Relaxed structures from a DFT study of the reaction MoO2Cl2 → MoO2Cl* + Cl* (dissociative adsorption) on bare bixbyite In2O3(111)

They can include metastable forms and reference structures, such as a clean host or a free molecule. Learned potentials proposed many of the starting structures, and made any amorphous part.

A slab (Cl2In48MoO74), relaxed in r2SCAN+rVV10 with the first 40 atoms held:
125
Lattice="14.3236 0 0 -7.1618 12.4046 0 0 0 27.5" pbc="T T F"
O -0.072 6.263 6
O 1.769 9.211 6
O -1.705 9.331 6
O 3.417 6.011 6.369
O -3.668 6.436 6.37
O 0.243 12.359 6.369
O 10.505 0.03 6.508
O 8.788 2.981 6.468
O 1.933 3.287 6.508
O 5.347 3.3 6.468
O 7.343 6.12 6.468
O 9.039 9.083 6.508
In -0.003 8.268 6.784
In 6.966 1.944 6.857
In 9.152 5.06 6.857
In 5.36 5.396 6.857
In -1.804 5.543 6.966
In 3.259 8.071 6.965
In -1.463 11.191 6.966
In 10.611 2.016 7.104
In 3.6 2.203 7.105
In 1.517 5.307 7.093
In 7.267 8.181 7.105
In -3.327 8.433 7.094
In 1.802 11.065 7.093
In 0.326 2.225 7.333
In -5.4 11.005 7.333
In 5.066 11.575 7.333
O 1.904 0.682 7.372
O 12.775 1.308 7.37
O 6.798 10.41 7.373
O 5.116 0.781 7.595
O 11.085 4.04 7.595
O 5.277 7.579 7.595
O -0.346 4.232 7.854
O 3.665 9.989 7.854
O -3.326 10.585 7.854
O 1.596 7.308 8.069
O -1.633 7.364 8.07
O 0.03 10.133 8.069
O 5.45 5.03 8.943
O 7.214 2.197 8.959
O 8.827 5.163 8.969
O 10.524 1.825 9.235
O 3.462 2.378 9.236
O 7.484 8.206 9.226
O -3.916 8.29 9.347
O 1.906 4.881 9.383
O 1.971 11.65 9.356
O 0.308 1.993 9.469
O -5.585 11.126 9.474
O 5.294 11.686 9.469
In 5.597 7.128 9.744
In 2.043 0.816 9.835
In 5.341 1.285 9.757
In 12.581 1.367 9.834
In 10.528 4.004 9.774
In 6.86 10.217 9.858
In -0.013 4.141 9.974
In 7.147 4.132 9.975
In -3.578 10.31 10.004
In 3.586 10.354 9.972
In 1.746 6.931 10.125
In -2.078 7.389 10.059
In 0.297 10.441 10.13
In 8.718 1.144 10.176
In 3.782 4.279 10.191
In 8.946 6.982 10.183
O 1.887 9.026 10.463
O -1.94 3.423 10.582
O -0.352 6.307 10.557
O 5.182 9.037 10.58
O -1.553 9.401 10.601
O -3.249 12.351 10.583
O 6.821 0.05 10.702
O 3.823 6.442 10.684
O 10.856 5.917 10.802
O 5.5 3.105 10.99
O 8.862 3.223 10.977
O 7.055 6.055 10.974
O 1.634 0.907 11.883
O 12.725 0.989 11.882
O 7.161 10.522 11.906
O 0.328 4.002 12.095
O -3.79 10.046 12.137
O 3.506 10.715 12.086
O 9.049 0.712 12.341
O 3.207 4.228 12.339
O 9.119 7.483 12.253
O 1.642 6.983 12.407
In 2.111 9.131 12.606
O 0.388 10.318 12.563
In -0.159 5.973 12.669
In -1.729 9.742 12.721
In 7.063 0.114 12.837
In 3.706 6.27 12.823
In -1.542 3.001 12.872
In 5.37 9.624 12.869
In -3.841 12.247 12.874
In 11.068 0.222 12.981
In 1.797 2.719 13.012
In 10.526 6.026 12.959
In 8.923 2.859 13.079
In 5.143 3.214 13.093
In 7.274 6.349 13.08
In 8.659 9.448 13.066
In 0.003 0.003 13.163
O -1.976 5.123 13.401
O -1.464 7.777 13.387
O 3.823 8.261 13.431
O 6.952 2.153 13.469
O 8.822 4.928 13.472
O 5.486 5.29 13.483
O -1.876 11.667 13.464
O 3.651 1.84 13.598
O 10.891 2.305 13.56
O 6.907 8.325 13.618
O 0.046 2.018 13.948
O -5.452 11.353 13.949
O 5.39 11.487 13.946
O 0.197 6.346 14.891
Cl -3.895 7.689 14.996
Mo -1.328 7.123 15.223
O -0.968 8.482 16.13
Cl -2.161 5.616 16.717

A slab (Cl2In48MoO74), relaxed in r2SCAN+rVV10 with the first 40 atoms held:
125
Lattice="14.3236 0 0 -7.1618 12.4046 0 0 0 27.5" pbc="T T F"
O -0.072 6.263 6
O 1.769 9.211 6
O -1.705 9.331 6
O 3.417 6.011 6.369
O -3.668 6.436 6.37
O 0.243 12.359 6.369
O 10.505 0.03 6.508
O 8.788 2.981 6.468
O 1.933 3.287 6.508
O 5.347 3.3 6.468
O 7.343 6.12 6.468
O 9.039 9.083 6.508
In -0.003 8.268 6.784
In 6.966 1.944 6.857
In 9.152 5.06 6.857
In 5.36 5.396 6.857
In -1.804 5.543 6.966
In 3.259 8.071 6.965
In -1.463 11.191 6.966
In 10.611 2.016 7.104
In 3.6 2.203 7.105
In 1.517 5.307 7.093
In 7.267 8.181 7.105
In -3.327 8.433 7.094
In 1.802 11.065 7.093
In 0.326 2.225 7.333
In -5.4 11.005 7.333
In 5.066 11.575 7.333
O 1.904 0.682 7.372
O 12.775 1.308 7.37
O 6.798 10.41 7.373
O 5.116 0.781 7.595
O 11.085 4.04 7.595
O 5.277 7.579 7.595
O -0.346 4.232 7.854
O 3.665 9.989 7.854
O -3.326 10.585 7.854
O 1.596 7.308 8.069
O -1.633 7.364 8.07
O 0.03 10.133 8.069
O 7.215 2.195 8.957
O 5.458 5.042 8.95
O 8.81 5.152 8.959
O 10.523 1.82 9.238
O 3.47 2.381 9.233
O 7.489 8.205 9.231
O 1.928 4.864 9.375
O -3.912 8.288 9.368
O 1.978 11.652 9.362
O 0.308 1.999 9.473
O -5.597 11.138 9.47
O 5.284 11.682 9.465
In 5.606 7.125 9.749
In 2.045 0.825 9.829
In 5.346 1.286 9.755
In 12.583 1.362 9.821
In 10.526 3.991 9.764
In 6.85 10.217 9.832
In -0.005 4.146 9.981
In 7.155 4.132 9.97
In -3.583 10.329 9.977
In 3.58 10.341 9.968
In 1.748 6.915 10.12
In -2.051 7.431 10.124
In 0.305 10.456 10.115
In 8.714 1.143 10.19
In 3.793 4.279 10.186
In 8.964 6.976 10.184
O -0.312 6.272 10.48
O 1.883 9.012 10.462
O -1.57 9.532 10.479
O -1.935 3.407 10.601
O 5.181 9.032 10.578
O -3.255 12.372 10.582
O 6.828 0.063 10.714
O 10.838 5.873 10.75
O 3.822 6.445 10.697
O 5.508 3.112 10.988
O 8.858 3.21 10.979
O 7.092 6.065 10.982
O 1.628 0.915 11.877
O 12.725 0.947 11.867
O 7.125 10.542 11.882
O 0.296 4.069 12.139
O -3.834 10.076 12.103
O 3.495 10.69 12.087
O 3.217 4.226 12.343
O 9.154 7.519 12.316
O 9.033 0.686 12.356
O 1.603 6.974 12.464
O -1.902 7.548 12.511
In -0.279 6.083 12.631
In 2.101 9.105 12.603
In -1.764 9.651 12.613
O 0.356 10.247 12.578
In 7.046 0.081 12.845
In -1.52 2.93 12.834
In 3.709 6.26 12.827
In 10.657 6.145 12.873
In 5.353 9.612 12.86
In -3.835 12.239 12.853
In 11.053 0.194 12.973
In 1.798 2.733 12.987
In 8.613 9.488 12.995
In 8.94 2.881 13.077
In 5.157 3.207 13.088
In 7.326 6.335 13.085
In 7.161 12.399 13.158
O 3.818 8.245 13.442
O -1.883 11.58 13.437
O 6.966 2.147 13.475
O 10.894 2.266 13.534
O 8.944 4.975 13.454
O 5.515 5.286 13.473
O 3.659 1.832 13.583
O -1.992 4.953 13.557
O 6.904 8.321 13.596
O 0.067 2 13.939
O -5.46 11.35 13.945
O 5.384 11.473 13.947
O -0.277 6.29 14.93
O -3.142 6.657 15.11
Mo -1.783 5.693 15.548
Cl -2.025 3.512 16.111
Cl -1.559 6.331 17.719

A slab (Cl2In48MoO74), relaxed in r2SCAN+rVV10 with the first 40 atoms held:
125
Lattice="14.3236 0 0 -7.1618 12.4046 0 0 0 27.5" pbc="T T F"
O -0.072 6.263 6
O 1.769 9.211 6
O -1.705 9.331 6
O 3.417 6.01 6.369
O -3.668 6.436 6.37
O 0.243 12.359 6.369
O 10.505 0.03 6.508
O 8.788 2.981 6.468
O 1.933 3.287 6.508
O 5.347 3.3 6.468
O 7.343 6.12 6.468
O 9.039 9.083 6.508
In -0.003 8.268 6.784
In 6.966 1.944 6.857
In 9.152 5.06 6.857
In 5.36 5.396 6.857
In -1.804 5.543 6.966
In 3.259 8.071 6.965
In -1.462 11.191 6.966
In 10.611 2.016 7.104
In 3.6 2.203 7.105
In 1.517 5.307 7.093
In 7.268 8.181 7.105
In -3.327 8.433 7.094
In 1.802 11.065 7.093
In 0.326 2.225 7.333
In -5.4 11.005 7.333
In 5.066 11.575 7.333
O 1.904 0.682 7.372
O 12.776 1.308 7.37
O 6.798 10.41 7.373
O 5.116 0.781 7.595
O 11.084 4.04 7.595
O 5.277 7.579 7.595
O -0.346 4.232 7.854
O 3.665 9.989 7.854
O -3.326 10.585 7.854
O 1.596 7.308 8.069
O -1.633 7.364 8.07
O 0.03 10.132 8.069
O 5.45 5.03 8.942
O 7.214 2.197 8.959
O 8.827 5.162 8.969
O 10.523 1.825 9.235
O 3.462 2.378 9.237
O 7.485 8.206 9.226
O -3.916 8.29 9.347
O 1.907 4.881 9.383
O 1.971 11.649 9.355
O 0.308 1.993 9.469
O -5.585 11.126 9.474
O 5.294 11.686 9.469
In 5.597 7.128 9.744
In 2.043 0.816 9.836
In 5.341 1.285 9.757
In 12.581 1.368 9.834
In 10.527 4.004 9.773
In 6.859 10.217 9.857
In -0.013 4.141 9.974
In 7.147 4.131 9.975
In -3.577 10.309 10.005
In 3.586 10.355 9.972
In 1.747 6.931 10.125
In -2.079 7.388 10.059
In 0.297 10.441 10.13
In 8.717 1.143 10.176
In 3.782 4.279 10.191
In 8.945 6.982 10.183
O 1.887 9.026 10.462
O -1.94 3.423 10.581
O -0.352 6.308 10.556
O 5.182 9.037 10.58
O -1.553 9.401 10.602
O -3.249 12.35 10.584
O 6.821 0.05 10.702
O 3.823 6.442 10.684
O 10.855 5.917 10.802
O 5.5 3.105 10.99
O 8.862 3.223 10.977
O 7.055 6.055 10.974
O 1.634 0.907 11.883
O 12.725 0.99 11.882
O 7.16 10.522 11.905
O 0.328 4.002 12.094
O -3.789 10.044 12.138
O 3.506 10.715 12.086
O 9.049 0.712 12.341
O 3.207 4.228 12.34
O 9.119 7.482 12.254
O 1.643 6.983 12.406
In 2.111 9.131 12.606
O 0.389 10.319 12.562
In -0.158 5.974 12.668
In -1.728 9.74 12.722
In 7.063 0.113 12.837
In 3.706 6.27 12.823
In -1.542 3.002 12.872
In 5.37 9.625 12.869
In -3.841 12.247 12.874
In 11.068 0.223 12.981
In 1.797 2.719 13.012
In 10.523 6.023 12.959
In 8.922 2.858 13.079
In 5.143 3.214 13.093
In 7.273 6.349 13.08
In 8.658 9.448 13.064
In 0.003 0.003 13.163
O -1.976 5.124 13.4
O -1.453 7.778 13.393
O 3.824 8.261 13.431
O 6.951 2.152 13.469
O 8.82 4.927 13.473
O 5.486 5.29 13.483
O -1.876 11.666 13.464
O 3.651 1.84 13.598
O 10.89 2.306 13.56
O 6.907 8.325 13.618
O 0.046 2.018 13.948
O -5.453 11.352 13.949
O 5.39 11.487 13.945
O 0.2 6.336 14.892
Cl -3.889 7.685 14.996
Mo -1.324 7.114 15.226
O -0.964 8.467 16.141
Cl -2.16 5.601 16.714

A slab (Cl2In48MoO74), relaxed in r2SCAN+rVV10 with the first 40 atoms held:
125
Lattice="14.3236 0 0 -7.1618 12.4046 0 0 0 27.5" pbc="T T F"
O -0.072 6.263 6
O 1.769 9.211 6
O -1.705 9.331 6
O 3.417 6.011 6.369
O -3.668 6.436 6.37
O 0.243 12.359 6.369
O 10.505 0.03 6.508
O 8.788 2.981 6.468
O 1.933 3.287 6.508
O 5.347 3.3 6.468
O 7.343 6.12 6.468
O 9.039 9.083 6.508
In -0.003 8.268 6.784
In 6.966 1.944 6.857
In 9.152 5.06 6.857
In 5.36 5.396 6.857
In -1.804 5.543 6.966
In 3.259 8.071 6.965
In -1.463 11.191 6.966
In 10.611 2.016 7.104
In 3.6 2.203 7.105
In 1.517 5.307 7.093
In 7.267 8.181 7.105
In -3.327 8.433 7.094
In 1.802 11.065 7.093
In 0.326 2.225 7.333
In -5.4 11.005 7.333
In 5.066 11.575 7.333
O 1.904 0.682 7.372
O 12.775 1.308 7.37
O 6.798 10.41 7.373
O 5.116 0.781 7.595
O 11.085 4.04 7.595
O 5.277 7.579 7.595
O -0.346 4.232 7.854
O 3.665 9.989 7.854
O -3.326 10.585 7.854
O 1.596 7.308 8.069
O -1.633 7.364 8.07
O 0.03 10.133 8.069
O 8.795 5.146 8.944
O 7.214 2.206 8.952
O 5.446 5.037 8.954
O 10.516 1.815 9.23
O 3.487 2.379 9.24
O 7.482 8.206 9.231
O -3.924 8.291 9.347
O 1.923 4.861 9.39
O 1.974 11.651 9.355
O 0.321 1.991 9.488
O -5.596 11.163 9.479
O 5.276 11.686 9.465
In 5.353 1.284 9.742
In 10.522 3.987 9.744
In 2.054 0.846 9.847
In 12.583 1.359 9.82
In 5.578 7.117 9.77
In 6.846 10.222 9.811
In 7.159 4.138 9.954
In -0.025 4.17 9.975
In -3.583 10.316 9.95
In 3.565 10.335 9.979
In -2.057 7.434 10.119
In 0.314 10.445 10.12
In 8.715 1.145 10.177
In 3.787 4.273 10.203
In 1.734 6.915 10.158
In 8.958 6.974 10.162
O -0.339 6.28 10.497
O 1.888 9.008 10.491
O -1.583 9.536 10.459
O -1.941 3.39 10.559
O 5.186 9.042 10.555
O -3.254 12.359 10.582
O 6.822 0.076 10.687
O 10.819 5.883 10.681
O 3.816 6.386 10.76
O 5.525 3.103 11.002
O 8.861 3.22 10.979
O 7.094 6.067 10.975
O 12.741 0.966 11.877
O 7.14 10.579 11.861
O 1.803 1.024 11.965
O 0.299 4.086 12.1
O -3.853 10.038 12.075
O 3.478 10.714 12.092
O 9.033 0.705 12.334
O 9.178 7.488 12.32
O 3.304 4.073 12.415
O 1.555 6.956 12.459
O -1.957 7.592 12.545
O 0.335 10.305 12.494
In -1.745 9.655 12.593
In -0.372 6.078 12.689
In 2.087 9.112 12.676
In 7.057 0.076 12.807
In -1.577 2.969 12.828
In 10.673 6.065 12.812
In 5.362 9.627 12.828
In -3.868 12.105 12.776
In 3.661 6.227 12.93
In 11.056 0.191 12.98
In 1.691 2.85 13.026
In 8.598 9.47 12.969
In 8.97 2.873 13.078
In 5.32 3.344 13.086
In 7.357 6.367 13.072
In 14.312 0.016 13.181
O -2.038 4.945 13.346
O 3.893 8.246 13.297
O -1.919 11.614 13.386
O 6.982 2.14 13.482
O 8.93 4.965 13.463
O 5.559 5.354 13.488
O 10.887 2.227 13.595
O 6.928 8.345 13.594
O 0.026 2.019 13.947
O -5.472 11.342 13.927
O 5.4 11.47 13.945
Cl 3.724 1.867 14.501
O -0.036 6.363 14.903
O 1.529 8.685 14.882
O 2.75 6.078 14.996
Mo 1.422 7.074 15.52
Cl 1.342 7.148 17.766

A slab (Cl2In48MoO74), relaxed in r2SCAN+rVV10 with the first 40 atoms held:
125
Lattice="14.3236 0 0 -7.1618 12.4046 0 0 0 27.5" pbc="T T F"
O -0.072 6.263 6
O 1.769 9.211 6
O -1.705 9.331 6
O 3.417 6.011 6.369
O -3.668 6.436 6.37
O 0.243 12.359 6.369
O 10.505 0.03 6.508
O 8.788 2.981 6.468
O 1.933 3.287 6.508
O 5.347 3.3 6.468
O 7.343 6.12 6.468
O 9.039 9.083 6.508
In -0.003 8.268 6.784
In 6.966 1.944 6.857
In 9.152 5.06 6.857
In 5.36 5.396 6.857
In -1.804 5.543 6.966
In 3.259 8.071 6.965
In -1.463 11.191 6.966
In 10.611 2.016 7.104
In 3.6 2.203 7.105
In 1.517 5.307 7.093
In 7.267 8.181 7.105
In -3.327 8.433 7.094
In 1.802 11.065 7.093
In 0.326 2.225 7.333
In -5.4 11.005 7.333
In 5.066 11.575 7.333
O 1.904 0.682 7.372
O 12.775 1.308 7.37
O 6.798 10.41 7.373
O 5.116 0.781 7.595
O 11.085 4.04 7.595
O 5.277 7.579 7.595
O -0.346 4.232 7.854
O 3.665 9.989 7.854
O -3.326 10.585 7.854
O 1.596 7.308 8.069
O -1.633 7.364 8.07
O 0.03 10.133 8.069
O 8.797 5.146 8.944
O 7.225 2.191 8.95
O 5.448 5.039 8.953
O 10.523 1.814 9.232
O 3.491 2.373 9.237
O 7.477 8.207 9.236
O 1.925 4.861 9.375
O -3.923 8.292 9.355
O 1.976 11.656 9.354
O 0.322 1.995 9.491
O -5.599 11.165 9.483
O 5.281 11.684 9.466
In 5.359 1.277 9.743
In 10.526 3.987 9.747
In 12.588 1.362 9.824
In 5.574 7.114 9.777
In 6.844 10.218 9.829
In 2.053 0.851 9.86
In 7.167 4.132 9.948
In -0.021 4.175 9.984
In -3.586 10.319 9.955
In 3.575 10.344 9.969
In 1.73 6.907 10.143
In -2.058 7.433 10.124
In 0.307 10.454 10.106
In 8.721 1.145 10.183
In 3.792 4.269 10.189
In 8.956 6.974 10.169
O -0.344 6.28 10.498
O 1.881 9.023 10.453
O -1.577 9.544 10.472
O -1.937 3.394 10.568
O 5.173 9.031 10.581
O -3.253 12.36 10.586
O 6.828 0.059 10.703
O 10.81 5.881 10.689
O 3.814 6.392 10.775
O 5.557 3.09 10.985
O 8.868 3.213 10.98
O 7.096 6.061 10.972
O 12.74 0.969 11.881
O 7.117 10.576 11.875
O 1.796 1.031 11.977
O 0.305 4.111 12.114
O -3.865 10.04 12.078
O 3.485 10.699 12.088
O 9.035 0.69 12.342
O 3.324 4.021 12.326
O 9.164 7.489 12.335
O 1.555 6.984 12.395
O -1.975 7.592 12.524
In 2.088 9.093 12.598
In -1.759 9.65 12.605
O 0.345 10.266 12.586
In -0.364 6.11 12.711
In 7.059 0.072 12.823
In -1.572 2.985 12.832
In 10.67 6.063 12.821
In -3.878 12.108 12.782
In 3.6 6.197 12.949
In 5.322 9.606 12.864
In 11.058 0.193 12.982
In 1.703 2.878 13.046
In 8.577 9.469 12.97
In 8.967 2.874 13.081
In 5.313 3.341 13.064
In 7.339 6.357 13.07
In 14.307 0.022 13.183
O -2.029 4.961 13.372
O 3.793 8.239 13.433
O -1.92 11.611 13.381
O 6.98 2.139 13.479
O 8.922 4.964 13.464
O 5.53 5.358 13.474
O 10.887 2.235 13.586
O 6.892 8.335 13.582
O 0.027 2.032 13.947
O -5.483 11.337 13.931
O 5.387 11.468 13.95
Cl 3.728 1.865 14.494
O 2.539 5.324 14.71
O 0.017 6.582 14.849
Mo 1.367 6.038 15.827
O 2.037 7.384 16.586
Cl 0.698 4.498 17.334

A slab (Cl2In48MoO74), relaxed in r2SCAN+rVV10 with the first 40 atoms held:
125
Lattice="14.3236 0 0 -7.1618 12.4046 0 0 0 27.5" pbc="T T F"
O -0.072 6.263 6
O 1.769 9.211 6
O -1.705 9.331 6
O 3.417 6.01 6.369
O -3.668 6.436 6.37
O 0.243 12.359 6.369
O 10.505 0.03 6.508
O 8.788 2.981 6.468
O 1.933 3.287 6.508
O 5.347 3.3 6.468
O 7.343 6.12 6.468
O 9.039 9.083 6.508
In -0.003 8.268 6.784
In 6.966 1.944 6.857
In 9.152 5.06 6.857
In 5.36 5.396 6.857
In -1.804 5.543 6.966
In 3.259 8.071 6.965
In -1.462 11.191 6.966
In 10.611 2.016 7.104
In 3.6 2.203 7.105
In 1.517 5.307 7.093
In 7.268 8.181 7.105
In -3.327 8.433 7.094
In 1.802 11.065 7.093
In 0.326 2.225 7.333
In -5.4 11.005 7.333
In 5.066 11.575 7.333
O 1.904 0.682 7.372
O 12.776 1.308 7.37
O 6.798 10.41 7.373
O 5.116 0.781 7.595
O 11.084 4.04 7.595
O 5.277 7.579 7.595
O -0.346 4.232 7.854
O 3.665 9.989 7.854
O -3.326 10.585 7.854
O 1.596 7.308 8.069
O -1.633 7.364 8.07
O 0.03 10.132 8.069
O 7.219 2.201 8.949
O 5.479 5.061 8.944
O 8.804 5.183 8.941
O 10.522 1.824 9.226
O 3.468 2.38 9.245
O 7.497 8.207 9.222
O 1.97 11.639 9.334
O 1.924 4.859 9.395
O -3.92 8.298 9.362
O 0.291 1.982 9.481
O -5.605 11.166 9.475
O 5.284 11.683 9.47
In 10.507 4.005 9.73
In 5.612 7.138 9.748
In 5.359 1.27 9.786
In 12.555 1.343 9.844
In 6.844 10.207 9.784
In 2.024 0.845 9.867
In 0.006 4.12 9.985
In 7.176 4.144 9.961
In -3.595 10.339 9.975
In 3.563 10.339 9.974
In 3.833 4.302 10.136
In 1.741 6.919 10.129
In -2.043 7.437 10.12
In 0.298 10.459 10.129
In 8.701 1.142 10.158
In 8.974 6.986 10.187
O -0.311 6.23 10.515
O 1.894 8.988 10.486
O -1.606 9.527 10.452
O -1.948 3.411 10.553
O 5.189 9.038 10.564
O -3.311 12.4 10.622
O 10.854 5.886 10.71
O 3.814 6.479 10.683
O 6.818 0.058 10.752
O 5.541 3.123 10.96
O 8.876 3.277 10.965
O 7.107 6.087 10.982
O 7.152 10.505 11.829
O 12.708 0.993 11.932
O 1.535 1.015 11.975
O -3.843 10.1 12.106
O 3.517 10.682 12.075
O 9.101 0.764 12.194
O 0.278 3.89 12.194
O 3.331 4.29 12.251
O 9.21 7.509 12.34
O 0.331 10.204 12.429
O 1.556 6.939 12.571
O -1.898 7.579 12.575
In -1.762 9.67 12.598
In -1.723 3.002 12.723
In -0.311 6.031 12.652
In 2.095 9.142 12.652
In 10.72 6.098 12.84
In 3.741 6.28 12.824
In 5.347 9.591 12.827
In 1.991 2.863 12.888
In -3.787 12.244 12.87
In 7.223 0.004 12.969
In 8.631 9.486 12.986
In 7.116 12.313 13.017
In 8.955 2.876 13.061
In 5.279 3.216 13.063
In 7.374 6.336 13.085
In 10.942 0.137 13.156
O -1.944 4.983 13.429
O 3.815 8.242 13.439
O -1.836 11.582 13.432
O 3.746 1.846 13.485
O 7.024 2.132 13.477
O 8.99 4.987 13.464
O 5.56 5.299 13.471
O 10.865 2.261 13.631
O 6.925 8.328 13.572
O -5.48 11.398 13.909
O 5.428 11.435 13.923
O -0.409 1.863 14.35
Cl 1.843 11.662 14.811
O 1.634 3.625 14.958
Mo 0.363 2.689 15.733
O -0.714 3.753 16.459
Cl 1.2 1.23 17.219
